Relaxed structures from a DFT study of a regular Ga-O bond near the interface of amorphous HfO2 on amorphous InGaZn4O7

They can include metastable forms and reference structures, such as a clean host or a free molecule. Learned potentials proposed many of the starting structures, and made any amorphous part.

A reaction's end (Ga11H2Hf40In11O157Zn44), relaxed in r2SCAN:
265
Lattice="11 0 0 0 11 0 0 0 26.5684" pbc="T T T"
O 4.393 8.612 0.136
O 10.955 7.117 0.564
O 2.95 6.467 0.651
In 1.461 2.527 0.835
O 6.772 8.957 0.911
O 9.708 9.489 0.888
Zn 0.132 10.793 1.032
Zn 7.333 7.097 1.099
O 6.17 5.542 1.312
Zn 5.902 1.782 1.428
Zn 2.841 8.358 1.427
O 1.857 9.968 1.401
O 1.277 4.483 1.472
O 5.169 10.967 1.525
In 7.976 10.502 1.589
O 10.847 1.57 2.011
Zn 4.418 6.003 1.953
Zn 3.315 0.049 2.117
Zn 10.153 7.916 2.177
O 7.791 1.432 2.309
O 2.615 1.846 2.453
Zn 5.513 9.122 2.48
O 5.405 3.225 2.587
O 8.898 4.126 2.648
Zn 6.922 4.358 2.677
Ga 9.288 2.361 2.751
O 8.409 7.241 2.779
O 4.206 7.79 2.858
Zn 1.463 5.168 3.218
O 3.449 5.389 3.573
O 7.016 9.938 3.575
Zn 0.971 1.817 3.696
In 3.723 3.191 3.717
O 0.089 6.491 3.659
O 10.217 9.159 3.923
O 3.942 10.575 3.993
In 9.038 5.689 4.112
Zn 5.746 0.194 4.386
O 1.701 3.494 4.425
Zn 8.161 8.638 4.4
O 9.924 1.877 4.493
O 2.151 8.355 4.534
O 7.094 4.866 4.604
Ga 3.576 7.024 4.573
Zn 10.08 10.942 4.681
Ga 0.374 7.942 4.772
O 5.01 2.028 5.011
O 1.218 0.287 5.068
Ga 2.688 10.028 5.146
Zn 6.355 3.332 5.421
O 8.255 7.189 5.663
O 5.019 7.381 5.675
Zn 0.998 4.641 5.882
O 10.012 4.942 5.878
Zn 9.508 3.04 6.085
O 2.329 6.066 6.101
Zn 6.497 6.135 6.054
O 8.854 10.457 6.104
O 5.941 10.812 6.398
Ga 1.149 1.315 6.632
O 0.084 7.946 6.589
O 7.719 2.416 6.728
Zn 4.635 1.307 6.755
O 5.352 4.47 6.799
Zn 5.273 8.943 6.793
Ga 7.609 0.503 6.95
O 0.386 2.942 6.913
O 3.179 9.472 6.881
Zn 3.704 5.286 7.282
In 9.428 6.563 7.324
Zn 10.099 9.561 7.303
O 2.823 1.121 7.374
Zn 2.031 7.678 7.438
O 0.195 0.173 7.743
O 7.582 5.541 7.975
In 6.55 3.666 8.391
O 6.266 8.357 8.407
O 5.178 2.059 8.481
O 3.582 6.84 8.496
Ga 2.591 10.461 8.485
Zn 0.566 3.889 8.684
O 9.279 8.407 8.692
O 7.629 0.289 8.764
O 2.525 4.142 8.787
O 10.665 5.612 8.758
O 1.517 8.969 8.982
Zn 3.259 2.377 9.182
Ga 0.211 0.933 9.449
Zn 4.542 8.351 9.546
Zn 5.665 0.595 9.616
In 6.677 6.47 9.613
O 4.152 10.291 9.584
O 2.011 0.805 9.814
O 10.616 2.602 9.788
In 7.558 9.378 9.831
O 5.265 4.924 10.016
H 2.383 8.061 10.085
In 3.207 5.584 10.233
In 10.752 8.93 10.191
O 7.325 3.15 10.396
O 10.044 10.895 10.358
Zn 8.192 1.362 10.457
Ga 10.198 5.926 10.486
O 2.979 7.696 10.805
O 8.357 6.111 10.901
O 5.962 7.928 10.93
O 4.021 2.153 11.03
O 6.787 0.034 11.11
O 0.24 7.229 11.227
Zn 5.524 3.415 11.352
O 8.815 8.929 11.48
In 3.335 0.028 11.561
Zn 8.386 4.26 11.652
O 10.424 4.567 11.722
Zn 10.736 2.642 11.753
O 2.401 4.793 12.027
O 1.511 10.062 12.022
Zn 9.455 10.636 12.249
O 9.069 1.606 12.286
Zn 2.717 2.81 12.341
Zn 1.806 8.206 12.256
Zn 8.339 7.415 12.562
O 4.669 9.687 12.622
H 4.12 6.642 12.729
Ga 5.149 7.897 12.685
O 1.032 1.963 12.961
Zn 0.567 5.525 13.042
Zn 6.344 10.764 12.976
O 5.226 4.008 13.192
O 3.776 0.957 13.48
O 6.635 7.08 13.495
O 8.224 4.115 13.579
Zn 3.575 5.144 13.654
O 6.572 1.607 13.823
O 1.488 7.155 13.765
Zn 1.038 10.956 13.753
Ga 8.289 2.281 13.883
O 9.602 6.68 13.884
O 10.207 9.973 13.881
Zn 6.538 5.128 13.987
O 2.99 3.268 14.336
O 7.174 9.626 14.328
Zn 10.773 8.139 14.384
O 10.987 4.339 14.644
Zn 4.089 10.294 14.636
Hf 4.841 2.259 14.679
O 4.564 8.268 14.827
O 2.196 9.743 14.925
Hf 1.183 2.763 14.979
O 9.349 1.536 15.188
Hf 9.317 5.282 15.364
Hf 8.768 10.345 15.39
O 3.134 5.781 15.471
Hf 2.623 7.739 15.464
O 1.027 0.91 15.585
O 7.303 5.908 15.648
Hf 6.554 7.866 15.576
O 4.792 0.722 16.05
O 5.122 3.794 16.056
O 8.518 8.361 16.132
O 8.239 3.771 16.237
O 0.677 7.898 16.165
O 7.571 0.483 16.572
O 10.313 10.002 16.605
O 1.886 3.343 16.808
Hf 1.353 10.315 16.882
O 5.406 6.582 17.042
O 5.939 9.121 17.075
Hf 8.765 2.084 17.234
Hf 3.426 4.668 17.153
O 9.838 6.038 17.153
O 2.917 8.799 17.231
Hf 6.629 4.724 17.388
Hf 10.147 8.047 17.489
Hf 5.871 0.095 17.687
O 1.986 0.737 18.085
O 10.28 3.53 18.076
Hf 4.505 7.951 18.212
O 10.188 1.036 18.296
O 7.275 2.874 18.343
O 3.006 6.256 18.356
Hf 0.938 2.334 18.524
O 4.922 4.286 18.528
O 0.373 9.41 18.652
O 7.701 5.828 18.76
O 8.786 8.678 18.933
O 7.515 0.298 19.034
O 4.736 9.908 18.987
O 5.116 1.509 19.234
O 2.34 3.819 19.23
Hf 9.582 5.123 19.199
O 0.303 6.86 19.329
Hf 9.38 10.622 19.582
O 5.648 7.433 19.852
Hf 4.209 3.24 20.104
Hf 1.859 5.687 20.106
Hf 7.226 1.997 20.336
Hf 7.679 7.697 20.302
O 8.668 3.648 20.394
Hf 1.086 8.785 20.391
O 0.651 2.002 20.519
O 2.41 10.324 20.593
Hf 4.372 10.983 20.583
O 10.964 4.68 20.744
O 2.756 7.577 20.667
O 9.007 1.135 20.859
O 8.996 6.41 20.949
O 5.916 3.428 21.124
O 10.891 10.348 21.066
O 3.351 1.681 21.207
O 3.586 5.004 21.217
O 8.365 9.524 21.301
O 6.183 0.524 21.45
Hf 10.039 2.752 21.573
Hf 4.704 7.375 21.689
Hf 1.597 0.731 21.861
O 4.727 9.444 21.905
O 10.969 7.983 22.073
O 6.728 7.981 22.169
O 1.413 5.928 22.332
Hf 10.225 5.902 22.487
O 7.86 2.532 22.682
O 5.76 5.885 22.663
Hf 6.614 10.034 22.72
O 1.727 3.22 22.934
Hf 9.907 9.869 22.864
O 10.842 1.151 22.955
Hf 6.551 4.066 22.989
O 1.623 9.725 23.035
O 10.31 3.943 23.214
Hf 2.944 4.648 23.151
O 3.589 7.307 23.384
O 8.287 5.481 23.454
Hf 1.558 7.706 23.466
O 4.629 3.475 23.637
O 8.297 10.882 23.575
O 2.369 0.982 23.808
O 8.855 8.257 23.787
Hf 7.118 7.073 24.102
O 5.73 0.591 24.241
Hf 0.537 2.463 24.493
O 10.972 6.719 24.491
O 6.074 8.888 24.512
Hf 7.762 1.503 24.659
O 10.771 9.692 24.773
Hf 4.067 1.877 24.858
Zn 9.141 4.14 24.909
O 2.466 5.673 24.854
O 7.185 3.572 24.987
Hf 1.842 10.422 25.038
O 9.547 2.095 25.12
O 5.608 6.111 25.266
O 2.138 8.397 25.299
Hf 3.919 7.153 25.477
O 2.401 2.925 25.574
Hf 9.857 8.097 25.65
O 10.988 4.104 25.745
O 3.671 0.025 25.781
O 8.197 6.995 25.918
O 0.815 0.896 26.054
Hf 5.565 10.179 26.059
O 7.287 0.383 26.323
Zn 5.904 4.391 26.268
O 5.103 2.599 26.39
Hf 1.093 5.65 26.397

A reaction's end (Ga11H2Hf40In11O157Zn44), relaxed in HSE06:
265
Lattice="11 0 0 0 11 0 0 0 26.5684" pbc="T T T"
O 4.384 8.599 0.125
O 10.944 7.104 0.547
O 2.937 6.465 0.65
In 1.482 2.505 0.831
O 6.766 8.946 0.913
O 9.709 9.486 0.884
Zn 0.15 10.78 1.043
Zn 7.34 7.083 1.1
O 6.166 5.529 1.315
Zn 5.916 1.765 1.404
O 1.28 4.458 1.447
Zn 2.852 8.355 1.434
O 1.859 9.957 1.464
O 5.165 10.956 1.511
In 7.976 10.485 1.571
O 10.875 1.571 2.013
Zn 4.423 6.026 1.958
Zn 3.322 0.051 2.141
Zn 10.166 7.91 2.174
O 7.831 1.406 2.289
O 2.638 1.857 2.447
Zn 5.524 9.128 2.498
O 5.429 3.189 2.589
O 8.903 4.102 2.672
Zn 6.924 4.35 2.69
Ga 9.311 2.342 2.754
O 8.432 7.222 2.777
O 4.213 7.795 2.87
Zn 1.487 5.158 3.185
O 3.467 5.389 3.58
O 7.04 9.934 3.57
Zn 0.998 1.827 3.697
In 3.751 3.192 3.709
O 0.123 6.487 3.652
O 10.257 9.156 3.917
O 3.979 10.581 4.003
In 9.055 5.681 4.106
Zn 5.777 0.21 4.392
O 1.739 3.505 4.407
Zn 8.21 8.645 4.402
O 9.963 1.867 4.494
O 7.105 4.864 4.612
Ga 3.597 7.012 4.598
O 2.185 8.351 4.574
Zn 10.134 10.932 4.713
Ga 0.406 7.938 4.76
O 5.021 2.068 5.036
O 1.276 0.297 5.083
Ga 2.735 10.024 5.16
Zn 6.375 3.355 5.48
O 8.293 7.178 5.657
O 5.046 7.369 5.675
O 10.053 4.944 5.843
Zn 1.052 4.664 5.867
Zn 9.572 3.046 6.086
Zn 6.531 6.143 6.051
O 8.903 10.418 6.113
O 2.389 6.073 6.163
O 6.003 10.839 6.385
Ga 1.201 1.342 6.634
O 0.102 7.929 6.57
O 7.773 2.413 6.735
Zn 4.685 1.314 6.772
Zn 5.323 8.954 6.767
Ga 7.678 0.501 6.932
O 0.478 2.986 6.907
O 5.378 4.5 6.883
O 3.279 9.498 6.881
In 9.484 6.553 7.295
Zn 10.199 9.57 7.345
O 2.865 1.123 7.391
Zn 3.72 5.316 7.407
Zn 2 7.679 7.514
O 0.127 0.298 7.704
O 7.664 5.509 7.959
In 6.593 3.665 8.419
O 6.265 8.321 8.367
O 5.245 2.033 8.515
Ga 2.677 10.471 8.48
O 7.688 0.268 8.745
Zn 0.653 3.897 8.691
O 10.71 5.592 8.71
O 3.47 6.863 8.688
O 9.385 8.401 8.724
O 2.613 4.152 8.888
O 1.472 9.105 8.854
Zn 3.329 2.369 9.209
Ga 0.266 0.946 9.43
In 6.784 6.493 9.544
Zn 4.548 8.309 9.533
Zn 5.759 0.521 9.6
O 4.203 10.255 9.62
O 2.065 0.803 9.819
O 10.702 2.615 9.802
In 7.746 9.38 9.793
O 5.373 4.973 10.054
In 10.918 8.963 10.26
Zn 8.262 1.383 10.442
O 7.369 3.153 10.4
In 3.3 5.564 10.372
Ga 10.316 5.946 10.443
O 10.117 10.915 10.362
O 8.472 6.129 10.842
O 6.361 8.07 10.835
O 0.546 7.162 11.045
O 6.925 0.026 11.104
O 4.059 2.145 11.059
Zn 5.564 3.401 11.37
O 3.792 7.447 11.38
In 3.364 0.031 11.549
O 9.021 8.904 11.483
Zn 8.465 4.296 11.608
O 10.49 4.594 11.704
Zn 10.777 2.656 11.758
O 1.61 9.928 11.974
O 2.448 4.751 12.134
Zn 2.078 8.061 12.086
Zn 9.485 10.663 12.238
O 9.099 1.64 12.298
Zn 2.745 2.738 12.399
Ga 5.307 8.08 12.352
Zn 8.319 7.415 12.497
O 4.769 9.79 12.625
O 1.033 1.907 12.978
Zn 6.417 10.852 12.968
Zn 0.601 5.524 13.065
H 4.026 6.433 13.077
O 5.179 3.962 13.223
O 6.507 7.088 13.367
O 3.776 0.952 13.474
O 8.205 4.148 13.531
O 1.491 7.204 13.711
Zn 1.081 10.902 13.721
H 4.284 6.629 13.774
O 6.597 1.631 13.858
Ga 8.306 2.326 13.874
Zn 3.46 4.912 13.892
Zn 6.507 5.126 13.928
O 9.572 6.712 13.855
O 10.219 10.021 13.893
Zn 10.783 8.163 14.289
O 7.181 9.616 14.299
O 2.921 3.129 14.442
O 10.936 4.343 14.63
Zn 4.086 10.271 14.641
Hf 4.833 2.224 14.715
O 4.498 8.253 14.87
Hf 1.064 2.705 15.013
O 2.191 9.762 14.952
O 9.365 1.611 15.194
Hf 9.274 5.318 15.336
Hf 8.762 10.354 15.388
Hf 2.553 7.744 15.471
Hf 6.507 7.899 15.516
O 0.966 0.869 15.608
O 2.971 5.763 15.597
O 7.249 5.942 15.564
O 4.794 0.69 16.05
O 5.033 3.793 16.067
O 0.612 7.948 16.128
O 8.485 8.378 16.108
O 8.18 3.815 16.222
O 7.571 0.5 16.557
O 10.253 10.023 16.641
O 1.778 3.316 16.824
Hf 1.307 10.301 16.898
O 5.397 6.574 17.033
O 9.801 6.052 17.133
O 5.927 9.113 17.051
Hf 8.741 2.124 17.222
Hf 3.335 4.624 17.238
O 2.865 8.762 17.255
Hf 6.572 4.743 17.365
Hf 10.084 8.057 17.465
Hf 5.875 0.079 17.692
O 1.936 0.724 18.098
O 10.233 3.535 18.061
Hf 4.494 7.939 18.189
O 10.139 1.055 18.306
O 7.235 2.864 18.32
O 3.008 6.244 18.427
Hf 0.884 2.314 18.531
O 4.895 4.263 18.537
O 7.665 5.812 18.744
O 0.315 9.399 18.653
O 8.744 8.665 18.925
O 7.487 0.273 19.03
O 4.725 9.892 18.968
O 5.098 1.489 19.232
O 2.324 3.812 19.202
Hf 9.534 5.109 19.2
O 0.305 6.86 19.353
Hf 9.356 10.607 19.574
O 5.617 7.437 19.851
Hf 4.187 3.223 20.117
Hf 1.831 5.679 20.134
Hf 7.196 1.978 20.315
Hf 7.651 7.692 20.305
O 8.638 3.625 20.378
Hf 1.052 8.764 20.386
O 0.617 1.998 20.529
O 2.386 10.304 20.584
Hf 4.346 10.963 20.568
O 10.925 4.669 20.737
O 2.705 7.558 20.738
O 8.971 1.117 20.85
O 8.966 6.396 20.936
O 5.896 3.403 21.123
O 10.864 10.332 21.059
O 3.323 1.657 21.186
O 3.549 4.957 21.228
O 8.346 9.508 21.292
O 6.151 0.51 21.439
Hf 9.994 2.731 21.579
Hf 4.685 7.376 21.694
Hf 1.569 0.713 21.849
O 4.707 9.437 21.903
O 10.947 7.963 22.066
O 6.705 7.98 22.168
O 1.383 5.894 22.343
Hf 10.202 5.887 22.478
O 5.75 5.877 22.649
O 7.849 2.526 22.678
Hf 6.592 10.031 22.719
O 1.706 3.199 22.947
Hf 9.888 9.851 22.86
O 10.826 1.137 22.953
Hf 6.534 4.058 22.981
O 1.585 9.71 23.015
O 10.286 3.932 23.202
Hf 2.92 4.625 23.162
O 8.27 5.477 23.445
O 3.574 7.272 23.384
Hf 1.547 7.689 23.443
O 4.611 3.464 23.632
O 8.28 10.87 23.566
O 2.37 0.957 23.782
O 8.84 8.25 23.784
Hf 7.104 7.069 24.101
O 5.725 0.582 24.234
Hf 0.517 2.449 24.495
O 10.963 6.718 24.476
O 6.064 8.883 24.504
Hf 7.748 1.491 24.651
Hf 4.057 1.857 24.85
O 10.761 9.678 24.763
Zn 9.126 4.125 24.897
O 2.454 5.658 24.861
O 7.169 3.56 24.971
Hf 1.83 10.412 25.004
O 9.529 2.087 25.117
O 5.594 6.108 25.259
O 2.136 8.393 25.268
Hf 3.898 7.141 25.475
O 2.389 2.899 25.565
Hf 9.85 8.087 25.641
O 10.977 4.097 25.727
O 3.66 0.007 25.759
O 8.191 6.989 25.908
O 0.817 0.878 26.046
Hf 5.553 10.163 26.064
O 7.273 0.374 26.317
Zn 5.892 4.385 26.261
O 5.093 2.587 26.374
Hf 1.078 5.633 26.39

A reaction's end (Ga11H2Hf40In11O157Zn44), relaxed in HSE06:
265
Lattice="11 0 0 0 11 0 0 0 26.5684" pbc="T T T"
O 4.408 8.612 0.119
O 2.955 6.477 0.634
O 10.964 7.122 0.557
In 1.469 2.539 0.829
O 6.777 8.957 0.898
O 9.705 9.498 0.897
Zn 0.127 10.81 1.02
Zn 7.334 7.089 1.085
O 6.152 5.543 1.307
O 1.866 9.987 1.345
Zn 5.894 1.781 1.428
Zn 2.839 8.371 1.381
O 1.285 4.49 1.452
O 5.156 10.966 1.507
In 7.967 10.498 1.575
O 10.855 1.589 2
Zn 4.403 6.014 1.951
Zn 3.302 0.067 2.119
Zn 10.144 7.913 2.175
O 7.804 1.422 2.279
O 2.606 1.866 2.45
Zn 5.505 9.134 2.445
O 5.395 3.213 2.603
O 8.889 4.122 2.628
Ga 9.287 2.362 2.725
Zn 6.909 4.356 2.665
O 8.406 7.227 2.773
O 4.195 7.808 2.86
Zn 1.442 5.155 3.211
O 3.431 5.402 3.565
O 6.987 9.935 3.56
Zn 0.96 1.837 3.7
In 3.711 3.198 3.717
O 0.074 6.49 3.652
O 10.199 9.158 3.927
O 3.898 10.584 3.999
In 9.035 5.678 4.089
Zn 5.704 0.166 4.407
O 1.699 3.509 4.426
Zn 8.164 8.651 4.384
O 9.908 1.884 4.468
Ga 3.512 7.059 4.527
O 2.11 8.389 4.516
O 7.102 4.842 4.586
Zn 10.054 10.951 4.683
Ga 0.349 7.932 4.773
O 4.971 2.039 5.02
O 1.186 0.3 5.074
Ga 2.652 10.047 5.163
Zn 6.343 3.32 5.429
O 8.214 7.182 5.646
O 4.898 7.276 5.774
Zn 1.001 4.634 5.92
O 9.981 4.946 5.862
Zn 6.53 6.122 6.01
O 8.774 10.447 6.05
Zn 9.477 3.037 6.064
O 2.267 6.122 6.075
O 5.889 10.796 6.406
Ga 1.093 1.31 6.649
O 0.003 7.937 6.574
O 7.686 2.4 6.72
Zn 4.582 1.309 6.754
O 5.352 4.493 6.782
Ga 7.561 0.494 6.941
O 0.348 2.947 6.904
Zn 5.192 8.928 6.861
O 3.163 9.467 6.883
Zn 3.917 5.699 7.06
In 9.365 6.539 7.31
Zn 10.016 9.563 7.259
O 2.768 1.073 7.364
Zn 1.91 7.695 7.49
O 0.022 0.237 7.699
O 7.535 5.551 8.019
In 6.472 3.691 8.407
O 5.129 2.061 8.479
O 3.446 6.853 8.545
O 6.14 8.327 8.483
Ga 2.57 10.448 8.512
O 9.162 8.393 8.63
O 7.583 0.254 8.749
Zn 0.387 3.812 8.723
O 10.574 5.585 8.747
O 1.392 9.048 8.899
O 2.299 3.997 8.957
Zn 3.2 2.329 9.198
Ga 0.157 0.889 9.433
Zn 5.647 0.602 9.614
O 4.11 10.273 9.632
In 6.641 6.466 9.667
Zn 4.407 8.305 9.666
O 1.949 0.801 9.793
O 10.427 2.505 9.812
In 7.469 9.37 9.855
O 5.22 4.909 9.985
In 3.11 5.455 10.138
In 10.649 8.878 10.057
Zn 8.231 1.375 10.416
O 7.29 3.143 10.392
O 10.033 10.833 10.36
Ga 10.165 5.894 10.483
O 8.338 6.072 10.922
O 4.014 2.117 11.044
O 5.963 7.925 10.997
O 6.798 0.058 11.101
O 0.201 7.241 11.138
O 3.152 7.425 11.053
Zn 5.504 3.407 11.352
O 8.784 8.895 11.443
In 3.378 0.045 11.605
Zn 8.393 4.216 11.651
O 10.453 4.548 11.706
Zn 10.731 2.608 11.77
H 3.636 7.092 11.838
O 2.436 4.788 12.072
Zn 1.69 8.231 12.062
O 1.594 10.105 12.062
Zn 9.456 10.586 12.233
O 9.069 1.576 12.302
Zn 2.732 2.818 12.37
Zn 8.408 7.385 12.563
O 4.74 9.745 12.662
Ga 5.307 8.001 12.825
H 4.315 6.644 12.922
O 1.047 1.983 12.986
Zn 0.618 5.509 13.048
Zn 6.405 10.825 12.99
O 5.268 4.004 13.203
O 3.811 0.991 13.511
O 8.263 4.104 13.587
O 6.74 7.082 13.558
Zn 3.613 5.124 13.686
O 1.529 7.218 13.683
Zn 1.061 10.962 13.776
O 6.609 1.623 13.863
Ga 8.328 2.275 13.896
O 9.663 6.661 13.891
O 10.235 9.967 13.87
Zn 6.588 5.12 14.008
O 7.233 9.642 14.334
O 3.026 3.274 14.379
Zn 10.819 8.137 14.375
Hf 4.877 2.275 14.7
O 0.023 4.343 14.659
Zn 4.13 10.328 14.67
O 4.642 8.291 14.826
Hf 1.218 2.77 14.997
O 2.24 9.78 14.955
O 9.37 1.527 15.207
Hf 9.358 5.283 15.386
Hf 2.643 7.763 15.4
Hf 8.821 10.339 15.407
O 3.151 5.81 15.491
O 1.05 0.928 15.614
Hf 6.622 7.86 15.627
O 7.35 5.898 15.682
O 4.843 0.737 16.072
O 5.152 3.824 16.065
O 0.723 7.841 16.142
O 8.575 8.358 16.149
O 8.275 3.77 16.249
O 7.629 0.457 16.612
O 10.393 9.97 16.585
O 1.904 3.367 16.828
Hf 1.412 10.328 16.9
O 5.449 6.587 17.05
O 5.99 9.119 17.105
Hf 8.801 2.085 17.242
Hf 3.448 4.687 17.164
O 9.875 6.032 17.18
O 2.959 8.78 17.198
Hf 6.655 4.713 17.4
Hf 10.224 8.039 17.499
Hf 5.911 0.095 17.707
O 2.03 0.755 18.1
O 10.298 3.514 18.088
Hf 4.531 7.954 18.203
O 10.213 1.018 18.3
O 7.299 2.858 18.343
O 3.049 6.258 18.391
Hf 0.965 2.338 18.531
O 4.941 4.276 18.53
O 0.45 9.4 18.639
O 7.72 5.828 18.773
O 8.85 8.672 18.942
O 4.737 9.916 18.977
O 7.524 0.284 19.068
O 2.361 3.822 19.238
Hf 9.592 5.115 19.21
O 5.144 1.508 19.25
O 0.348 6.878 19.343
Hf 9.392 10.625 19.595
O 5.673 7.453 19.855
Hf 4.225 3.237 20.107
Hf 1.886 5.691 20.116
Hf 7.239 1.994 20.348
Hf 7.709 7.699 20.293
O 8.686 3.644 20.396
Hf 1.11 8.782 20.398
O 0.669 2.003 20.523
O 2.434 10.32 20.618
Hf 4.392 10.983 20.584
O 10.981 4.685 20.74
O 2.769 7.576 20.701
O 9.024 1.14 20.862
O 9.021 6.41 20.943
O 5.931 3.429 21.124
O 10.907 10.341 21.062
O 3.369 1.675 21.204
O 3.597 4.99 21.226
O 8.387 9.523 21.302
O 6.194 0.523 21.457
Hf 10.058 2.749 21.572
Hf 4.732 7.385 21.69
Hf 1.613 0.733 21.865
O 4.759 9.444 21.902
O 10.988 7.977 22.077
O 6.757 7.978 22.162
O 1.427 5.921 22.336
Hf 10.245 5.9 22.482
O 7.864 2.531 22.678
O 5.78 5.893 22.665
Hf 6.644 10.029 22.714
O 10.859 1.155 22.95
O 1.74 3.212 22.937
Hf 9.936 9.864 22.87
Hf 6.563 4.07 22.985
O 1.603 9.729 23.045
O 10.324 3.945 23.203
Hf 2.952 4.641 23.152
O 8.305 5.484 23.447
O 3.608 7.311 23.381
Hf 1.578 7.703 23.461
O 4.639 3.481 23.636
O 8.32 10.88 23.571
O 2.381 0.976 23.808
O 8.876 8.262 23.789
Hf 7.14 7.076 24.097
O 5.751 0.596 24.24
Hf 0.548 2.464 24.492
O 10.992 6.727 24.49
O 6.096 8.891 24.497
Hf 7.773 1.5 24.648
O 2.481 5.68 24.846
O 10.78 9.699 24.79
Hf 4.077 1.876 24.853
Zn 9.153 4.135 24.897
O 7.194 3.57 24.974
Hf 1.851 10.425 25.045
O 9.554 2.104 25.112
O 5.626 6.12 25.258
O 2.157 8.399 25.287
Hf 3.934 7.153 25.463
O 2.414 2.922 25.572
O 0.006 4.109 25.732
Hf 9.869 8.101 25.651
O 3.69 0.025 25.758
O 8.214 6.996 25.911
O 0.826 0.913 26.046
Hf 5.58 10.182 26.045
O 7.298 0.375 26.309
Zn 5.909 4.393 26.251
O 5.113 2.599 26.381
Hf 1.1 5.658 26.382
